Relaxed structures from a DFT study of one triplet O2 molecule in borophosphosilicate glass with three B and two P to 14 Si (modelled as Si28B6P4O75)

They can include metastable forms, forms that only their symmetry keeps from distorting, and reference structures, such as a clean host or a free molecule. Many lattices were held, and may come from another functional. Learned potentials proposed many of the starting structures, and made any amorphous part.

A cell of the film with one added O2 (6 B, 77 O, 4 P and 28 Si atoms, net moment 2 μB), relaxed in r2SCAN+rVV10:
115
Lattice="11.787 -0.1262 0.1582 -0.1263 11.8653 0.0899 0.1592 0.0905 11.5547" pbc="T T T"
Si 3.944 11.688 0.249
Si 10.937 9.632 0.258
Si 5.187 2.683 0.501
O 9.705 10.634 0.497
O 4.936 1.115 0.578
O 8.344 0.901 0.802
O 1.642 3.452 0.915
O 8.477 3.252 1.171
Si 5.619 7.26 1.33
O 3.85 10.686 1.506
B 8.627 1.95 1.622
O 4.58 8.437 1.635
O 11.273 8.827 1.604
O 0.041 0.181 1.876
O 5.008 5.833 1.851
O 5.439 3.377 1.967
O 7.046 7.604 1.975
B 4.171 9.593 2.243
P 2.245 3.148 2.338
O 2.935 1.879 2.466
O 3.21 4.402 2.599
P 4.807 4.577 2.753
B 8.116 7.357 2.77
O 8.983 1.768 2.908
B 11.505 8.81 2.923
O 8.542 6.084 2.969
O 1.055 3.385 3.296
O 0.096 7.767 3.335
O 8.777 8.41 3.376
O 8.362 11.036 3.531
P 11.671 11.483 3.513
O 4.035 9.645 3.613
O 10.423 4.362 3.653
O 11.41 9.941 3.741
Si 9.095 0.571 3.98
O 5.276 4.684 4.116
Si 9.306 5.407 4.223
O 6.516 9.241 4.205
Si 8.082 9.602 4.228
O 1.194 11.862 4.152
O 10.684 0.3 4.307
Si 0.027 4.198 4.266
O 3.161 6.77 4.36
O 0.692 5.609 4.707
Si 5.08 9.563 4.844
Si 11.697 6.914 4.925
O 10.13 6.517 5.098
O 8.23 4.678 5.156
O 8.337 1.052 5.291
O 3.26 6.092 5.373
Si 1.764 0.043 5.636
O 5.19 10.95 5.639
O 3.252 0.651 5.739
O 11.475 3.159 5.709
O 8.6 9.719 5.76
O 0.427 8 5.933
O 4.72 8.437 5.932
O 5.818 1.517 6.154
Si 4.72 0.348 6.348
O 1.522 10.414 6.317
O 0.745 1.026 6.383
Si 7.4 1.466 6.535
Si 7.774 4.462 6.688
Si 0.409 2.547 6.789
O 6.271 5.012 6.906
Si 1.185 8.977 6.973
B 8.543 9.098 6.982
O 7.852 2.904 7.061
O 1.784 3.341 7.094
O 8.539 7.743 7.068
Si 4.165 8.214 7.432
O 2.559 8.266 7.404
O 7.624 0.357 7.681
O 8.784 5.241 7.671
O 4.58 0.047 7.932
O 4.638 6.792 7.968
O 4.012 4.242 8.073
Si 5.223 5.304 8.082
O 8.499 9.815 8.138
O 10.233 -0.011 8.304
O 11.286 2.371 8.284
Si 2.433 4.088 8.346
Si 8.947 6.717 8.266
O 0.226 9.131 8.267
O 4.736 9.341 8.45
O 1.727 5.546 8.586
Si 8.571 11.36 8.601
O 10.472 6.901 8.737
Si 4.18 10.72 9.08
Si 11.161 1.015 9.171
O 0.882 0.601 9.251
O 2.572 10.592 9.297
O 5.972 5.221 9.518
O 7.956 6.969 9.528
Si 11.461 7.917 9.501
O 2.184 3.261 9.744
B 1.66 6.137 9.826
O 0.911 7.244 10.027
O 8.944 3.513 10.161
O 8.213 11.497 10.175
Si 1.62 11.482 10.274
Si 6.884 6.187 10.427
O 4.832 11.053 10.527
O 10.469 1.119 10.629
O 10.642 8.66 10.672
O 2.351 5.578 10.894
Si 2.627 3.99 11.122
O 0.658 10.525 11.114
O 2.759 0.389 11.202
O 6.712 2.948 11.197
Si 9.325 0.149 11.263
P 8.071 3.729 11.3
O 5.981 7.207 11.288
O 4.177 3.644 11.379
O 7.637 5.222 11.537

A cell of the film with one added O2 (6 B, 77 O, 4 P and 28 Si atoms, net moment 2 μB), relaxed in r2SCAN+rVV10:
115
Lattice="11.787 -0.1262 0.1582 -0.1263 11.8653 0.0899 0.1592 0.0905 11.5547" pbc="T T T"
Si 3.923 11.731 0.24
Si 10.916 9.663 0.275
O 4.892 1.182 0.539
Si 5.121 2.757 0.53
O 9.694 10.673 0.531
O 8.334 0.952 0.805
O 1.55 3.565 0.923
O 8.413 3.29 1.242
Si 5.596 7.325 1.36
O 3.825 10.769 1.527
O 4.586 8.53 1.648
O 11.243 8.849 1.617
B 8.605 1.98 1.654
O 0.058 0.209 1.886
O 4.926 5.915 1.858
O 5.36 3.462 2
O 7.018 7.613 2.039
P 2.182 3.22 2.322
B 4.16 9.677 2.258
O 2.889 1.955 2.379
O 3.125 4.482 2.607
P 4.715 4.671 2.775
B 8.086 7.358 2.834
O 8.995 1.771 2.926
B 11.495 8.835 2.933
O 6.162 0.511 3.02
O 8.513 6.086 3.03
O 1.02 3.392 3.323
O 0.067 7.785 3.342
O 8.748 8.403 3.447
O 5.143 0.997 3.495
P 11.694 11.512 3.522
O 4.019 9.726 3.627
O 8.424 11.022 3.564
O 10.426 4.399 3.687
O 11.436 9.968 3.75
Si 9.117 0.577 4.001
O 1.347 0.025 4.068
O 5.152 4.804 4.147
O 6.493 9.297 4.245
O 10.713 0.331 4.323
Si 0.033 4.246 4.298
Si 9.3 5.422 4.276
Si 8.068 9.617 4.277
O 0.736 5.654 4.711
Si 11.702 6.942 4.94
Si 5.041 9.574 4.871
O 10.143 6.522 5.147
O 8.234 4.68 5.214
O 8.344 1.05 5.309
Si 1.77 0.079 5.648
O 11.471 3.224 5.75
O 3.256 0.691 5.775
O 8.568 9.736 5.814
O 5.137 10.906 5.756
O 0.414 8.054 5.931
O 4.62 8.39 5.878
O 5.828 1.501 6.198
O 1.535 10.451 6.335
Si 4.708 0.355 6.408
O 0.734 1.061 6.372
Si 7.413 1.451 6.563
Si 7.777 4.447 6.744
Si 0.403 2.575 6.807
O 6.265 4.972 6.964
Si 1.167 9.018 6.985
B 8.513 9.094 7.024
O 7.873 2.884 7.099
O 1.782 3.354 7.122
O 8.481 7.737 7.086
Si 4.123 8.212 7.409
O 2.519 8.275 7.432
O 7.624 0.327 7.695
O 8.771 5.241 7.73
O 4.61 6.791 7.936
O 4.549 0.082 7.994
O 3.996 4.253 8.138
Si 5.207 5.315 8.117
O 8.505 9.794 8.192
O 10.227 -0.013 8.317
O 11.271 2.379 8.295
Si 8.923 6.732 8.293
O 0.187 9.191 8.261
Si 2.408 4.121 8.372
O 4.714 9.353 8.409
O 1.705 5.587 8.577
Si 8.573 11.348 8.631
O 10.452 6.95 8.733
Si 4.161 10.711 9.097
O 0.876 0.598 9.233
Si 11.155 1.02 9.175
O 2.555 10.566 9.317
Si 11.43 7.975 9.496
O 5.943 5.286 9.563
O 7.954 6.998 9.567
O 2.119 3.315 9.774
B 1.636 6.198 9.808
O 0.892 7.308 10.003
O 8.913 3.544 10.238
O 8.21 11.514 10.2
Si 1.605 11.485 10.27
Si 6.87 6.24 10.469
O 4.811 11.04 10.549
O 10.472 1.135 10.636
O 10.614 8.706 10.677
O 2.324 5.654 10.884
Si 2.565 4.066 11.137
O 0.639 10.55 11.131
O 2.741 0.414 11.178
O 6.657 3.029 11.245
Si 9.32 0.184 11.283
O 5.982 7.28 11.321
O 4.11 3.715 11.408
P 8.029 3.778 11.364
O 7.614 5.279 11.59

A cell of the film with one added O2 (6 B, 77 O, 4 P and 28 Si atoms, net moment 2 μB), relaxed in r2SCAN+rVV10:
115
Lattice="11.787 -0.1262 0.1582 -0.1263 11.8653 0.0899 0.1592 0.0905 11.5547" pbc="T T T"
Si 10.922 9.577 0.221
Si 3.966 11.676 0.196
O 4.945 1.121 0.509
Si 5.201 2.693 0.488
O 9.685 10.572 0.479
O 8.321 0.857 0.775
O 1.686 3.552 1.03
O 8.48 3.211 1.153
Si 5.67 7.282 1.231
O 4.943 5.837 1.54
O 4.653 8.474 1.537
O 3.889 10.71 1.484
B 8.613 1.904 1.597
O 11.246 8.767 1.565
O 0.056 0.155 1.834
O 5.487 3.411 1.947
O 7.048 7.482 2.012
B 4.198 9.59 2.181
P 2.351 3.199 2.412
O 3.053 1.931 2.462
P 4.904 4.708 2.619
O 3.314 4.455 2.684
B 8.132 7.263 2.795
O 8.961 1.711 2.884
B 11.494 8.767 2.882
O 8.621 6.008 2.968
O 0.07 7.725 3.302
O 1.195 3.378 3.421
O 8.758 8.334 3.409
O 4.008 9.573 3.545
O 8.354 10.968 3.512
P 11.682 11.449 3.468
O 10.519 4.312 3.689
O 11.428 9.906 3.689
Si 9.092 0.507 3.949
O 5.534 5.068 3.871
O 1.2 11.834 4.116
Si 9.36 5.33 4.235
O 6.483 9.19 4.184
Si 8.05 9.544 4.222
O 10.687 0.253 4.261
Si 0.126 4.215 4.324
O 0.788 5.647 4.71
Si 5.027 9.474 4.797
Si 11.714 6.907 4.913
O 10.171 6.442 5.122
O 8.267 4.595 5.152
O 8.357 0.986 5.274
O 3.714 3.639 5.343
Si 1.768 0.03 5.601
O 3.423 4.805 5.573
O 5.114 10.847 5.62
O 3.253 0.646 5.704
O 11.564 3.223 5.792
O 4.624 8.322 5.845
O 8.549 9.686 5.758
O 0.396 8.048 5.889
O 5.834 1.42 6.111
Si 4.707 0.279 6.315
O 0.731 1.001 6.339
O 1.562 10.406 6.301
Si 7.412 1.383 6.515
Si 7.785 4.381 6.68
Si 0.43 2.503 6.836
O 6.264 4.894 6.916
Si 1.18 8.977 6.948
O 8.571 7.68 7.019
B 8.534 9.036 6.966
O 7.859 2.82 7.051
O 1.823 3.201 7.248
Si 4.123 8.13 7.371
O 2.519 8.201 7.379
O 8.799 5.175 7.648
O 7.624 0.27 7.658
O 4.597 6.7 7.889
O 4.435 11.849 7.989
Si 5.236 5.244 8.103
O 8.491 9.73 8.137
O 4.047 4.156 8.241
Si 9.018 6.658 8.207
O 0.223 9.144 8.24
O 11.247 2.295 8.283
O 4.71 9.268 8.38
O 10.103 11.764 8.393
Si 2.453 4.017 8.459
O 1.755 5.491 8.613
O 10.554 6.853 8.646
Si 8.564 11.277 8.592
Si 4.172 10.647 9.041
O 0.879 0.542 9.226
Si 11.148 0.938 9.164
O 2.568 10.52 9.284
O 6.031 5.27 9.511
O 8.089 6.936 9.502
Si 11.483 7.897 9.452
B 1.687 6.134 9.826
O 2.14 3.249 9.874
O 0.948 7.255 9.984
O 8.966 3.497 10.15
O 8.193 11.434 10.161
Si 1.62 11.425 10.252
Si 6.987 6.21 10.397
O 4.836 11.004 10.482
O 10.456 1.05 10.619
O 10.637 8.612 10.622
O 2.369 5.613 10.919
O 0.646 10.481 11.097
Si 9.304 0.09 11.249
O 2.766 0.343 11.164
O 6.717 2.965 11.167
Si 2.633 4.032 11.201
O 6.147 7.321 11.206
P 8.089 3.719 11.285
O 4.185 3.67 11.403
O 7.684 5.222 11.527
